Relaxed crystal structures

CaSnF6 (R-3), relaxed in PBE:
{"group": "R-3", "cell": {"a": 6.007, "c": 14.774}, "sites": [["Ca", "3a", 0, 0, 0], ["Sn", "3b", 0, 0, 0.5], ["F", "18f", 0.2034, -0.1516, 0.0887]]}

CaGe2F6 (Pnnm), relaxed in PBE:
{"group": "Pnnm", "cell": {"a": 9.126, "b": 8.25, "c": 5.971}, "sites": [["Ca", "2a", 0, 0, 0], ["Ge", "4g", 0.2835, 0.0625, 0.5], ["F", "4g", 0.3515, 0.2791, 0.5], ["F", "8h", 0.1455, 0.108, 0.2725]]}

CaGe2F6 (Fdd2), relaxed in PBE:
{"group": "Fdd2", "cell": {"a": 11.244, "b": 18.514, "c": 9.253}, "sites": [["Ca", "8a", 0, 0, 0], ["Ge", "16b", -0.0619, 0.2089, 0.1082], ["F", "16b", -0.0135, 0.1222, 0.0172], ["F", "16b", 0.093, 0.2479, 0.0944], ["F", "16b", -0.1091, 0.2497, -0.0701]]}

CaGe2F6 (C2/c), relaxed in PBE:
{"group": "C2/c", "cell": {"a": 11.472, "b": 8.866, "c": 9.152, "beta": 116}, "sites": [["Ca", "4e", 0, 0.201, 0.25], ["Ge", "8f", 0.1805, 0.192, 0.7541], ["F", "8f", 0.0951, 0.2078, 0.5257], ["F", "8f", 0.3403, 0.1454, 0.7512], ["F", "8f", 0.1369, -0.0154, 0.7461]]}

CaSnGeF6 (Pmn21), relaxed in PBE:
{"group": "Pmn2_1", "cell": {"a": 6.13, "b": 10.586, "c": 6.003}, "sites": [["Ca", "2a", 0, 0.7492, 0], ["Sn", "2a", 0, 0.1147, 0.9518], ["Ge", "2a", 0, 0.445, 0.4311], ["F", "2a", 0, 0.9326, 0.8071], ["F", "2a", 0, 0.5592, 0.1881], ["F", "4b", 0.2627, 0.8281, 0.2224], ["F", "4b", 0.2772, 0.6556, 0.7969]]}

CaGe2F6 (Pmn21), relaxed in PBE:
{"group": "Pmn2_1", "cell": {"a": 5.988, "b": 9.907, "c": 7.183}, "sites": [["Ca", "2a", 0, 0.7545, 0], ["Ge", "2a", 0, 0.1392, 0.8728], ["Ge", "2a", 0, 0.4731, 0.4095], ["F", "2a", 0, 0.9499, 0.835], ["F", "2a", 0, 0.5603, 0.1747], ["F", "4b", 0.2727, 0.8349, 0.1926], ["F", "4b", 0.2731, 0.6487, 0.8339]]}

CaSnGeF6 (Cc), relaxed in PBE:
{"group": "Cc", "cell": {"a": 8.977, "b": 18.753, "c": 7.299, "beta": 126.74}, "sites": [["Ca", "4a", 0, -0.1242, 0], ["Ge", "4a", -0.1636, 0.0816, -0.1038], ["Sn", "4a", -0.0716, -0.3368, 0.1254], ["F", "4a", -0.0199, -0.0022, -0.0167], ["F", "4a", 0.0045, 0.1219, 0.1899], ["F", "4a", -0.0377, 0.1238, -0.2117], ["F", "4a", -0.0045, -0.2434, 0.0358], ["F", "4a", -0.1942, -0.3759, -0.2014], ["F", "4a", 0.185, -0.3797, 0.2423]]}

CaGe2F6 (P42/m), relaxed in PBE:
{"group": "P4_2/m", "cell": {"a": 8.788, "c": 6.034}, "sites": [["Ca", "2c", 0, 0.5, 0], ["Ge", "4j", 0.2746, 0.5962, 0.5], ["F", "4j", 0.3307, 0.8029, 0.5], ["F", "8k", 0.1301, 0.6236, 0.274]]}
